Relaxed structures from a DFT study of Mn on Ni's site at the 1/2⟨110⟩ edge dislocation in Ni (Fm-3m)

They can include metastable forms and reference structures, such as a clean host or a free molecule. Learned potentials proposed many of the starting structures, and made any amorphous part.

The defect in the dipole's cell (MnNi743, net moment 471.9 μB), relaxed in RPBE with the first 500 atoms held:
744
Lattice="39.1815 0 0 0.065 24.6281 2.177 0 0 8.7077" pbc="T T T"
Ni 5.108 1.244 0.644
Ni 7.734 1.296 0.631
Ni 10.379 1.299 0.629
Ni 13.014 1.258 0.639
Ni 31.193 6.863 0.636
Ni 33.701 6.915 0.635
Ni 36.202 7.001 0.634
Ni 38.684 7.111 0.64
Ni 26.06 0.731 0.725
Ni 28.665 0.705 0.728
Ni 31.269 0.728 0.726
Ni 23.46 0.802 0.715
Ni 33.866 0.796 0.716
Ni 20.858 0.911 0.698
Ni 36.464 0.9 0.699
Ni 18.248 1.038 0.679
Ni 39.068 1.021 0.682
Ni 2.495 1.144 0.663
Ni 15.633 1.165 0.658
Ni 1.95 7.242 0.672
Ni 16.267 7.271 0.694
Ni 4.35 7.377 0.751
Ni 13.881 7.39 0.792
Ni 6.726 7.414 0.866
Ni 9.112 7.386 0.933
Ni 11.504 7.396 0.901
Ni 17.029 3.124 1.344
Ni 3.725 3.226 1.322
Ni 14.4 3.247 1.309
Ni 6.372 3.305 1.284
Ni 9.052 3.316 1.261
Ni 11.738 3.307 1.273
Ni 24.807 2.797 1.403
Ni 27.382 2.752 1.409
Ni 29.956 2.751 1.409
Ni 32.53 2.794 1.404
Ni 22.227 2.881 1.39
Ni 35.106 2.874 1.392
Ni 19.637 2.994 1.37
Ni 37.691 2.981 1.375
Ni 1.107 3.103 1.352
Ni 32.411 8.943 1.363
Ni 34.887 9.013 1.372
Ni 37.35 9.117 1.386
Ni 0.614 9.246 1.412
Ni 34.765 15.207 1.408
Ni 3.046 9.382 1.454
Ni 15.171 9.404 1.471
Ni 5.475 9.473 1.51
Ni 12.743 9.474 1.529
Ni 37.196 15.342 1.452
Ni 0.458 15.472 1.48
Ni 2.919 15.581 1.495
Ni 5.393 15.655 1.505
Ni 7.874 15.692 1.512
Ni 10.355 15.694 1.513
Ni 12.835 15.663 1.506
Ni 7.901 9.487 1.557
Ni 10.321 9.48 1.565
Ni 7.706 5.32 1.839
Ni 10.4 5.315 1.826
Ni 4.979 5.29 1.928
Ni 13.115 5.297 1.888
Ni 18.449 5.08 2.047
Ni 2.304 5.186 2.016
Ni 15.824 5.208 1.991
Ni 26.131 4.813 2.101
Ni 28.675 4.793 2.104
Ni 31.219 4.811 2.102
Ni 23.583 4.872 2.093
Ni 33.765 4.868 2.095
Ni 21.026 4.964 2.076
Ni 36.318 4.956 2.081
Ni 38.884 5.065 2.058
Ni 33.618 11.035 2.101
Ni 36.073 11.129 2.122
Ni 38.519 11.255 2.146
Ni 6.521 23.87 2.143
Ni 9.123 23.899 2.14
Ni 11.729 23.88 2.143
Ni 1.777 11.389 2.175
Ni 4.22 11.498 2.208
Ni 13.998 11.509 2.219
Ni 6.668 11.551 2.242
Ni 35.863 17.345 2.189
Ni 38.304 17.478 2.225
Ni 1.602 17.592 2.234
Ni 4.101 17.68 2.233
Ni 6.608 17.737 2.232
Ni 11.627 17.743 2.233
Ni 9.118 17.758 2.233
Ni 30.05 23.306 2.238
Ni 32.679 23.351 2.227
Ni 35.293 23.446 2.207
Ni 37.903 23.568 2.189
Ni 1.325 23.69 2.171
Ni 16.931 23.709 2.169
Ni 3.924 23.797 2.155
Ni 14.329 23.814 2.152
Ni 9.111 11.559 2.261
Ni 11.552 11.55 2.251
Ni 1.19 1.083 2.85
Ni 16.941 1.103 2.846
Ni 3.801 1.199 2.83
Ni 14.324 1.217 2.825
Ni 6.419 1.277 2.813
Ni 9.055 1.302 2.806
Ni 11.7 1.285 2.81
Ni 29.938 6.85 2.813
Ni 32.447 6.885 2.813
Ni 34.953 6.954 2.812
Ni 37.446 7.053 2.812
Ni 0.732 7.174 2.829
Ni 17.476 7.196 2.843
Ni 34.812 13.142 2.85
Ni 27.362 0.712 2.904
Ni 29.968 0.711 2.905
Ni 24.76 0.761 2.898
Ni 32.568 0.757 2.899
Ni 35.164 0.845 2.885
Ni 22.16 0.853 2.884
Ni 19.554 0.973 2.865
Ni 37.765 0.959 2.868
Ni 3.156 7.313 2.882
Ni 15.07 7.342 2.914
Ni 37.253 13.266 2.881
Ni 0.512 13.399 2.909
Ni 2.961 13.516 2.931
Ni 5.305 19.762 2.947
Ni 7.85 19.805 2.942
Ni 10.393 19.809 2.942
Ni 12.938 19.773 2.947
Ni 5.539 7.412 2.986
Ni 12.693 7.405 3.028
Ni 5.42 13.593 2.951
Ni 7.882 13.627 2.967
Ni 10.342 13.628 2.97
Ni 12.802 13.6 2.956
Ni 36.792 19.465 3.01
Ni 0.195 19.583 2.977
Ni 2.755 19.685 2.958
Ni 7.917 7.398 3.088
Ni 10.31 7.385 3.107
Ni 34.149 19.347 3.078
Ni 7.709 3.316 3.446
Ni 10.396 3.313 3.439
Ni 38.988 3.041 3.541
Ni 18.335 3.058 3.535
Ni 2.413 3.166 3.515
Ni 15.718 3.189 3.505
Ni 5.044 3.275 3.48
Ni 13.074 3.287 3.467
Ni 33.65 8.973 3.544
Ni 28.669 2.746 3.586
Ni 23.518 2.835 3.574
Ni 26.095 2.769 3.584
Ni 31.243 2.767 3.585
Ni 33.817 2.83 3.576
Ni 20.934 2.935 3.558
Ni 36.397 2.925 3.561
Ni 36.121 9.061 3.555
Ni 38.576 9.179 3.574
Ni 1.832 9.315 3.608
Ni 35.98 15.273 3.609
Ni 38.416 15.409 3.645
Ni 3.975 21.765 3.647
Ni 6.55 21.832 3.638
Ni 11.697 21.841 3.638
Ni 14.274 21.78 3.647
Ni 9.123 21.859 3.636
Ni 4.26 9.437 3.658
Ni 13.957 9.45 3.677
Ni 6.689 9.487 3.714
Ni 9.111 9.482 3.743
Ni 11.531 9.481 3.729
Ni 1.686 15.53 3.666
Ni 4.155 15.623 3.677
Ni 6.633 15.678 3.686
Ni 9.115 15.697 3.69
Ni 11.595 15.683 3.687
Ni 32.739 21.32 3.747
Ni 35.373 21.423 3.711
Ni 37.983 21.548 3.684
Ni 1.394 21.666 3.663
Ni 9.055 5.318 4.001
Ni 11.751 5.312 4.023
Ni 6.346 5.315 4.052
Ni 14.48 5.262 4.12
Ni 19.742 5.019 4.241
Ni 37.598 5.008 4.248
Ni 0.997 5.125 4.218
Ni 17.145 5.144 4.201
Ni 3.63 5.245 4.156
Ni 24.858 4.838 4.275
Ni 27.404 4.798 4.28
Ni 29.947 4.797 4.28
Ni 32.491 4.835 4.277
Ni 22.306 4.915 4.263
Ni 35.04 4.909 4.266
Ni 34.847 11.077 4.288
Ni 37.297 11.19 4.31
Ni 0.557 11.322 4.337
Ni 34.66 17.274 4.329
Ni 2.625 23.747 4.339
Ni 5.222 23.839 4.325
Ni 15.63 23.765 4.337
Ni 7.821 23.89 4.318
Ni 10.426 23.895 4.318
Ni 13.029 23.852 4.323
Ni 2.998 11.449 4.368
Ni 5.444 11.532 4.402
Ni 12.774 11.536 4.413
Ni 7.89 11.559 4.431
Ni 10.331 11.557 4.436
Ni 37.078 17.414 4.389
Ni 0.359 17.538 4.409
Ni 2.849 17.64 4.411
Ni 5.354 17.713 4.409
Ni 12.881 17.723 4.41
Ni 7.863 17.752 4.409
Ni 10.373 17.755 4.41
Ni 31.367 23.322 4.411
Ni 33.986 23.393 4.394
Ni 36.598 23.506 4.375
Ni 18.234 23.647 4.355
Ni 39.206 23.63 4.357
Ni 18.248 1.038 5.032
Ni 39.068 1.021 5.036
Ni 2.495 1.144 5.017
Ni 5.109 1.244 4.998
Ni 15.633 1.165 5.012
Ni 7.734 1.296 4.985
Ni 10.379 1.299 4.983
Ni 13.014 1.258 4.993
Ni 31.193 6.863 4.99
Ni 33.701 6.915 4.989
Ni 36.202 7.001 4.988
Ni 38.684 7.111 4.994
Ni 1.95 7.242 5.026
Ni 16.267 7.271 5.048
Ni 36.033 13.2 5.043
Ni 26.06 0.731 5.079
Ni 28.665 0.706 5.082
Ni 31.269 0.728 5.08
Ni 23.46 0.802 5.069
Ni 33.866 0.796 5.069
Ni 20.858 0.911 5.052
Ni 36.464 0.9 5.053
Ni 4.35 7.376 5.105
Ni 13.881 7.39 5.146
Ni 38.473 13.333 5.073
Ni 1.735 13.461 5.097
Ni 4.189 13.56 5.118
Ni 6.651 13.615 5.137
Ni 9.112 13.63 5.148
Ni 11.572 13.618 5.142
Ni 1.477 19.636 5.143
Ni 4.031 19.727 5.128
Ni 14.212 19.741 5.128
Ni 6.578 19.788 5.12
Ni 9.122 19.812 5.119
Ni 11.665 19.796 5.121
Ni 6.726 7.414 5.22
Ni 35.48 19.403 5.214
Ni 38.089 19.525 5.168
Ni 9.112 7.386 5.287
Ni 11.504 7.395 5.255
Ni 6.372 3.305 5.638
Ni 9.051 3.316 5.615
Ni 11.738 3.307 5.626
Ni 22.227 2.881 5.744
Ni 35.106 2.874 5.746
Ni 19.637 2.994 5.724
Ni 37.691 2.981 5.728
Ni 1.107 3.103 5.706
Ni 17.029 3.124 5.698
Ni 3.725 3.226 5.675
Ni 14.4 3.247 5.663
Ni 32.411 8.943 5.716
Ni 34.887 9.013 5.726
Ni 37.35 9.117 5.739
Ni 24.807 2.797 5.757
Ni 27.382 2.752 5.762
Ni 29.956 2.751 5.763
Ni 32.53 2.794 5.758
Ni 0.614 9.246 5.765
Ni 3.046 9.382 5.808
Ni 15.171 9.404 5.825
Ni 34.765 15.207 5.761
Ni 37.196 15.342 5.806
Ni 0.458 15.472 5.834
Ni 2.919 15.581 5.849
Ni 0.1 21.609 5.85
Ni 2.686 21.719 5.832
Ni 15.564 21.736 5.831
Ni 5.263 21.803 5.819
Ni 12.985 21.815 5.818
Ni 7.837 21.851 5.813
Ni 10.41 21.855 5.814
Ni 5.475 9.473 5.864
Ni 7.901 9.487 5.911
Ni 10.321 9.48 5.919
Ni 12.743 9.474 5.883
Ni 5.393 15.655 5.858
Ni 7.874 15.692 5.866
Ni 10.355 15.694 5.867
Ni 12.835 15.663 5.86
Ni 34.06 21.365 5.905
Ni 36.681 21.485 5.874
Ni 7.706 5.32 6.193
Ni 10.4 5.315 6.18
Ni 13.115 5.297 6.241
Ni 15.824 5.208 6.345
Ni 4.98 5.29 6.282
Ni 23.583 4.872 6.447
Ni 33.765 4.868 6.449
Ni 21.026 4.964 6.43
Ni 36.318 4.956 6.435
Ni 18.449 5.08 6.401
Ni 38.884 5.065 6.412
Ni 2.304 5.186 6.37
Ni 26.131 4.813 6.455
Ni 28.675 4.793 6.458
Ni 31.219 4.811 6.456
Ni 33.618 11.035 6.455
Ni 36.073 11.129 6.476
Ni 38.519 11.255 6.5
Ni 1.777 11.389 6.529
Ni 35.863 17.345 6.543
Ni 37.903 23.568 6.542
Ni 1.325 23.69 6.525
Ni 16.931 23.709 6.523
Ni 3.924 23.797 6.508
Ni 14.329 23.814 6.506
Ni 6.521 23.87 6.497
Ni 9.123 23.899 6.494
Ni 11.729 23.88 6.496
Ni 4.22 11.498 6.562
Ni 13.998 11.509 6.572
Ni 6.668 11.551 6.596
Ni 9.111 11.559 6.614
Ni 11.552 11.55 6.605
Ni 38.304 17.478 6.579
Ni 1.602 17.592 6.588
Ni 4.101 17.68 6.587
Ni 6.608 17.737 6.586
Ni 11.627 17.743 6.587
Ni 9.118 17.758 6.587
Ni 30.05 23.306 6.592
Ni 32.679 23.351 6.581
Ni 35.293 23.446 6.561
Ni 35.164 0.845 7.239
Ni 22.16 0.853 7.238
Ni 19.554 0.973 7.219
Ni 37.765 0.959 7.222
Ni 1.19 1.083 7.204
Ni 16.941 1.103 7.2
Ni 3.801 1.199 7.184
Ni 14.324 1.217 7.179
Ni 6.419 1.277 7.167
Ni 9.056 1.302 7.16
Ni 11.699 1.285 7.164
Ni 29.938 6.85 7.167
Ni 32.447 6.885 7.167
Ni 34.953 6.954 7.166
Ni 37.446 7.053 7.167
Ni 0.732 7.174 7.183
Ni 17.476 7.196 7.197
Ni 3.156 7.313 7.236
Ni 34.812 13.142 7.204
Ni 37.253 13.266 7.235
Ni 27.362 0.712 7.258
Ni 29.968 0.711 7.259
Ni 24.76 0.761 7.252
Ni 32.568 0.757 7.253
Ni 15.07 7.342 7.268
Ni 5.539 7.412 7.34
Ni 0.512 13.399 7.263
Ni 2.961 13.516 7.285
Ni 5.42 13.593 7.305
Ni 7.882 13.627 7.321
Ni 10.342 13.628 7.324
Ni 12.802 13.6 7.31
Ni 0.195 19.583 7.331
Ni 2.755 19.685 7.312
Ni 5.305 19.762 7.3
Ni 7.85 19.805 7.296
Ni 10.393 19.809 7.296
Ni 12.938 19.773 7.301
Ni 7.917 7.398 7.442
Ni 12.694 7.405 7.382
Ni 34.149 19.347 7.432
Ni 36.792 19.465 7.364
Ni 10.31 7.385 7.461
Ni 5.044 3.275 7.834
Ni 7.709 3.316 7.8
Ni 10.396 3.314 7.793
Ni 13.074 3.287 7.821
Ni 28.669 2.746 7.94
Ni 23.518 2.835 7.928
Ni 26.095 2.769 7.938
Ni 31.243 2.767 7.939
Ni 33.817 2.83 7.93
Ni 20.934 2.935 7.912
Ni 36.397 2.925 7.915
Ni 38.988 3.041 7.895
Ni 18.335 3.058 7.889
Ni 2.413 3.167 7.869
Ni 15.718 3.19 7.859
Ni 33.65 8.973 7.898
Ni 36.121 9.061 7.909
Ni 38.576 9.179 7.928
Ni 1.832 9.315 7.962
Ni 4.26 9.437 8.012
Ni 13.957 9.45 8.031
Ni 35.98 15.273 7.963
Ni 38.416 15.409 7.999
Ni 1.686 15.53 8.02
Ni 4.155 15.623 8.031
Ni 6.633 15.678 8.04
Ni 9.115 15.697 8.045
Ni 11.595 15.683 8.042
Ni 37.984 21.548 8.038
Ni 1.394 21.666 8.017
Ni 3.975 21.765 8.001
Ni 6.55 21.832 7.992
Ni 11.697 21.841 7.992
Ni 14.274 21.78 8.001
Ni 9.123 21.859 7.99
Ni 6.689 9.487 8.068
Ni 9.111 9.482 8.098
Ni 11.531 9.481 8.083
Ni 32.739 21.32 8.101
Ni 35.373 21.423 8.065
Ni 6.346 5.315 8.406
Ni 9.054 5.318 8.355
Ni 11.751 5.312 8.377
Ni 3.63 5.245 8.51
Ni 14.48 5.262 8.474
Ni 24.858 4.838 8.629
Ni 27.404 4.798 8.634
Ni 29.947 4.797 8.635
Ni 32.491 4.835 8.631
Ni 22.306 4.915 8.617
Ni 35.04 4.909 8.62
Ni 19.742 5.019 8.595
Ni 37.598 5.008 8.602
Ni 0.997 5.125 8.572
Ni 17.145 5.144 8.556
Ni 34.847 11.077 8.642
Ni 37.297 11.19 8.664
Ni 0.557 11.322 8.691
Ni 2.998 11.449 8.722
Ni 34.66 17.274 8.683
Ni 37.078 17.414 8.743
Ni 33.986 23.393 8.749
Ni 36.598 23.506 8.729
Ni 18.234 23.647 8.709
Ni 39.206 23.63 8.711
Ni 2.625 23.747 8.694
Ni 5.222 23.839 8.679
Ni 15.63 23.765 8.691
Ni 7.821 23.89 8.672
Ni 10.426 23.895 8.672
Ni 13.029 23.852 8.677
Ni 5.444 11.532 8.757
Ni 12.774 11.536 8.767
Ni 7.89 11.559 8.785
Ni 10.331 11.557 8.79
Ni 0.359 17.538 8.763
Ni 2.85 17.64 8.765
Ni 5.354 17.713 8.763
Ni 12.881 17.723 8.764
Ni 7.863 17.752 8.763
Ni 10.373 17.755 8.764
Ni 31.367 23.322 8.765
Ni 36.033 13.2 9.397
Ni 38.473 13.333 9.427
Ni 1.735 13.461 9.452
Ni 4.189 13.56 9.472
Ni 6.651 13.615 9.491
Ni 9.112 13.63 9.502
Ni 11.572 13.618 9.496
Ni 38.089 19.525 9.522
Ni 1.477 19.636 9.497
Ni 4.031 19.727 9.482
Ni 14.212 19.741 9.482
Ni 6.578 19.788 9.475
Ni 9.121 19.812 9.473
Ni 11.665 19.796 9.475
Ni 35.48 19.403 9.569
Ni 36.681 21.485 10.228
Ni 0.1 21.609 10.204
Ni 2.686 21.719 10.186
Ni 15.564 21.736 10.185
Ni 5.263 21.803 10.173
Ni 12.985 21.815 10.173
Ni 7.837 21.851 10.168
Ni 10.41 21.855 10.168
Ni 34.06 21.365 10.259
Ni 28.683 6.847 0.636
Ni 23.667 6.919 0.636
Ni 26.174 6.864 0.636
Ni 21.171 7.009 0.637
Ni 18.698 7.128 0.649
Ni 24.97 8.945 1.365
Ni 27.449 8.912 1.356
Ni 29.93 8.911 1.356
Ni 22.497 9.018 1.376
Ni 20.04 9.131 1.393
Ni 17.599 9.268 1.424
Ni 25.074 15.133 1.361
Ni 32.337 15.127 1.351
Ni 22.631 15.218 1.418
Ni 20.204 15.357 1.452
Ni 17.765 15.489 1.48
Ni 15.306 15.595 1.496
Ni 28.706 17.221 1.934
Ni 26.317 17.205 1.982
Ni 31.093 17.194 1.989
Ni 23.775 11.034 2.109
Ni 26.234 10.99 2.083
Ni 28.695 10.974 2.074
Ni 31.156 10.986 2.083
Ni 21.323 11.141 2.126
Ni 23.938 17.223 2.087
Ni 33.468 17.216 2.102
Ni 18.879 11.273 2.151
Ni 16.441 11.41 2.183
Ni 21.544 17.357 2.184
Ni 19.107 17.494 2.225
Ni 16.631 17.608 2.234
Ni 14.133 17.693 2.233
Ni 27.404 23.309 2.238
Ni 24.772 23.357 2.227
Ni 22.153 23.456 2.208
Ni 19.538 23.583 2.188
Ni 24.92 6.887 2.813
Ni 27.428 6.851 2.813
Ni 22.417 6.96 2.813
Ni 19.93 7.065 2.817
Ni 27.479 13.048 2.787
Ni 29.92 13.045 2.788
Ni 25.034 13.071 2.82
Ni 32.365 13.067 2.815
Ni 22.588 13.149 2.855
Ni 20.148 13.279 2.881
Ni 17.708 13.417 2.911
Ni 15.26 13.531 2.934
Ni 20.639 19.479 3.017
Ni 18.05 19.6 2.979
Ni 15.488 19.701 2.958
Ni 23.294 19.355 3.089
Ni 26.022 19.296 3.187
Ni 28.722 19.288 3.222
Ni 31.426 19.288 3.182
Ni 26.209 8.925 3.537
Ni 28.69 8.907 3.532
Ni 31.171 8.922 3.536
Ni 23.733 8.976 3.548
Ni 26.288 15.124 3.501
Ni 28.704 15.123 3.478
Ni 31.124 15.117 3.502
Ni 21.267 9.072 3.56
Ni 18.817 9.197 3.583
Ni 16.385 9.34 3.622
Ni 23.853 15.164 3.554
Ni 33.551 15.156 3.557
Ni 21.417 15.282 3.606
Ni 18.987 15.425 3.644
Ni 16.538 15.546 3.665
Ni 14.071 15.634 3.678
Ni 24.708 21.328 3.749
Ni 22.067 21.431 3.714
Ni 19.451 21.563 3.686
Ni 16.856 21.684 3.663
Ni 27.382 21.293 3.781
Ni 30.069 21.288 3.779
Ni 27.507 17.217 4.123
Ni 29.901 17.211 4.126
Ni 25.125 17.204 4.206
Ni 32.28 17.189 4.221
Ni 25.005 11.009 4.272
Ni 27.466 10.978 4.253
Ni 29.926 10.976 4.253
Ni 32.387 11.005 4.268
Ni 22.547 11.084 4.293
Ni 20.099 11.203 4.314
Ni 17.66 11.342 4.343
Ni 22.745 17.278 4.315
Ni 15.22 11.467 4.377
Ni 20.333 17.426 4.387
Ni 17.873 17.554 4.408
Ni 15.384 17.655 4.411
Ni 26.086 23.326 4.411
Ni 28.728 23.303 4.416
Ni 23.462 23.4 4.395
Ni 20.846 23.517 4.375
Ni 28.683 6.846 4.99
Ni 23.667 6.919 4.99
Ni 26.174 6.864 4.99
Ni 21.171 7.009 4.99
Ni 18.698 7.127 5.003
Ni 28.701 13.045 4.961
Ni 23.811 13.105 5.015
Ni 26.26 13.054 4.976
Ni 31.142 13.051 4.976
Ni 33.589 13.097 5.009
Ni 21.364 13.207 5.043
Ni 18.928 13.348 5.074
Ni 16.485 13.478 5.1
Ni 14.031 13.571 5.122
Ni 16.767 19.654 5.144
Ni 21.96 19.41 5.223
Ni 19.34 19.54 5.172
Ni 24.662 19.325 5.315
Ni 32.792 19.306 5.309
Ni 27.376 19.29 5.392
Ni 30.069 19.285 5.389
Ni 24.971 8.944 5.718
Ni 27.45 8.91 5.71
Ni 29.931 8.91 5.71
Ni 22.497 9.017 5.729
Ni 20.039 9.129 5.746
Ni 25.075 15.136 5.689
Ni 27.497 15.122 5.66
Ni 29.914 15.119 5.661
Ni 32.337 15.127 5.705
Ni 22.632 15.215 5.747
Ni 17.599 9.268 5.777
Ni 20.205 15.352 5.803
Ni 17.765 15.489 5.833
Ni 15.307 15.595 5.849
Ni 26.044 21.306 5.945
Ni 31.409 21.295 5.942
Ni 23.383 21.374 5.907
Ni 20.758 21.496 5.875
Ni 18.152 21.625 5.85
Ni 28.726 21.289 5.961
Ni 26.312 17.203 6.336
Ni 28.704 17.22 6.288
Ni 31.092 17.194 6.342
Ni 26.239 10.982 6.436
Ni 28.696 10.973 6.428
Ni 31.157 10.986 6.437
Ni 23.937 17.243 6.434
Ni 23.775 11.036 6.458
Ni 21.318 11.131 6.478
Ni 18.878 11.272 6.505
Ni 16.441 11.409 6.537
Ni 33.468 17.216 6.456
Ni 21.548 17.348 6.539
Ni 19.539 23.582 6.542
Ni 19.109 17.492 6.578
Ni 16.632 17.608 6.587
Ni 14.134 17.693 6.587
Ni 27.405 23.31 6.592
Ni 24.772 23.357 6.581
Ni 22.153 23.456 6.561
Ni 27.482 13.046 7.141
Ni 29.921 13.044 7.142
Ni 24.92 6.887 7.167
Ni 27.428 6.851 7.167
Ni 22.417 6.959 7.167
Ni 19.93 7.064 7.171
Ni 22.582 13.136 7.201
Ni 25.041 13.059 7.165
Ni 32.366 13.066 7.169
Ni 20.145 13.277 7.236
Ni 17.707 13.416 7.264
Ni 15.259 13.53 7.288
Ni 18.051 19.599 7.333
Ni 15.488 19.701 7.312
Ni 23.296 19.364 7.443
Ni 20.643 19.475 7.369
Ni 26.021 19.301 7.539
Ni 31.426 19.287 7.536
Ni 28.722 19.288 7.576
Ni 28.711 15.122 7.832
Ni 26.21 8.923 7.891
Ni 28.69 8.908 7.886
Ni 31.171 8.922 7.89
Ni 23.733 8.976 7.901
Ni 21.266 9.069 7.914
Ni 18.817 9.197 7.937
Ni 26.295 15.123 7.852
Ni 31.126 15.117 7.856
Mn 23.853 15.171 7.908
Ni 33.552 15.156 7.911
Ni 16.385 9.34 7.976
Ni 21.41 15.284 7.962
Ni 18.981 15.425 7.998
Ni 16.536 15.546 8.019
Ni 14.071 15.634 8.032
Ni 19.453 21.562 8.038
Ni 16.857 21.683 8.016
Ni 24.708 21.33 8.104
Ni 27.383 21.293 8.135
Ni 30.069 21.288 8.133
Ni 22.066 21.434 8.068
Ni 27.513 17.217 8.475
Ni 29.903 17.211 8.48
Ni 25.005 11.005 8.625
Ni 27.464 10.979 8.608
Ni 29.925 10.976 8.608
Ni 32.387 11.005 8.622
Ni 22.547 11.079 8.646
Ni 25.136 17.218 8.568
Ni 32.281 17.189 8.575
Ni 20.1 11.204 8.669
Ni 17.66 11.343 8.698
Ni 15.22 11.467 8.731
Ni 22.74 17.3 8.679
Ni 20.329 17.427 8.741
Ni 23.462 23.401 8.749
Ni 20.845 23.519 8.728
Ni 17.872 17.555 8.762
Ni 15.384 17.655 8.764
Ni 26.086 23.326 8.765
Ni 28.728 23.303 8.77
Ni 28.699 13.045 9.315
Ni 26.255 13.058 9.328
Ni 31.141 13.051 9.33
Ni 23.81 13.09 9.374
Ni 33.589 13.097 9.363
Ni 21.371 13.213 9.397
Ni 18.93 13.35 9.428
Ni 16.486 13.479 9.454
Ni 14.032 13.571 9.476
Ni 19.34 19.541 9.526
Ni 16.767 19.654 9.498
Ni 21.952 19.425 9.581
Ni 24.649 19.322 9.674
Ni 27.374 19.29 9.744
Ni 30.069 19.285 9.743
Ni 32.792 19.306 9.663
Ni 27.496 15.124 10.015
Ni 29.914 15.119 10.016
Ni 20.754 21.5 10.23
Ni 18.152 21.626 10.204
Ni 26.041 21.302 10.298
Ni 28.726 21.289 10.315
Ni 31.408 21.295 10.296
Ni 23.383 21.376 10.263
